Cubic PbBF4I from first principles

This crystal was modelled from SrBF4Cl (F-43m; itself a randomly generated crystal) by replacing Cl by I, then replacing Sr by Pb.

We optimised the atoms and lattice with plane-wave PBE in GPAW, keeping the symmetry. We then ran the hybrid HSE06 (VASP) on the result. For comparison we relaxed it with the machine-learned potential PET-MAD-S 1.6 and LAK (VASP).

Computing times, on virtual CPUs of a shared server
Method | k-points | One run
PBE (GPAW) | 5×5×5 | 40 s on 2 CPUs
LAK (VASP) | 5×5×5 | not given
HSE06 (VASP) | 3×3×3 | not given
PET-MAD-S 1.6 | n/a | under 1 s on 1 CPU
One run is the wall time to compute the 7-atom cell from scratch, at fixed geometry with those k-points, plus any analysis of its bands, orbitals and charges, which differs between methods.

A machine-learned potential finds that this structure, once disturbed, distorts and gains at least 107 meV per atom. The HSE06 k-mesh misses a band edge, which was reached by a step of 0.10 eV along the PBE bands. Spin-orbit coupling is left out of the properties listed below, though the crystal holds I and Pb. The formation energy's elemental references include the I2 molecule. In PBE, the conduction edge lies off the points of symmetry and was only roughly located, which at times puts the electron mass 10% or more off.

Cubic, F-43m (No. 216), with a = 7.939 Å
B 4d (1/4, 1/4, 3/4)
F 16e (0.147, 0.147, 0.853)
I 4b (0, 0, 1/2)
Pb 4c (1/4, 1/4, 1/4)

Band gap (eV): PBE gives 2.52, HSE06 gives 3.42, LAK gives 2.93
Formation energy (eV/atom): PBE gives −2.196, PET-MAD-S 1.6 gives −2.427, LAK gives −2.463
Volume per atom (Å³): PBE gives 17.87, PET-MAD-S 1.6 gives 17.19, LAK gives 17.41
Harmonic-mean electron mass (m_e): PBE gives 1.238
Harmonic-mean hole mass (m_e): PBE gives 1.50
Highest TO phonon at Γ (cm⁻¹): PBE gives 988, PET-MAD-S 1.6 gives 1007

In PBE the gap is indirect; the valence edge is mainly I p; the conduction edge is mainly Pb p. RevPBE in the program Quantum ESPRESSO disagrees on the volume per atom, giving 19.15 Å³.

At 0 K, PBE finds a vibration that is very soft or unstable.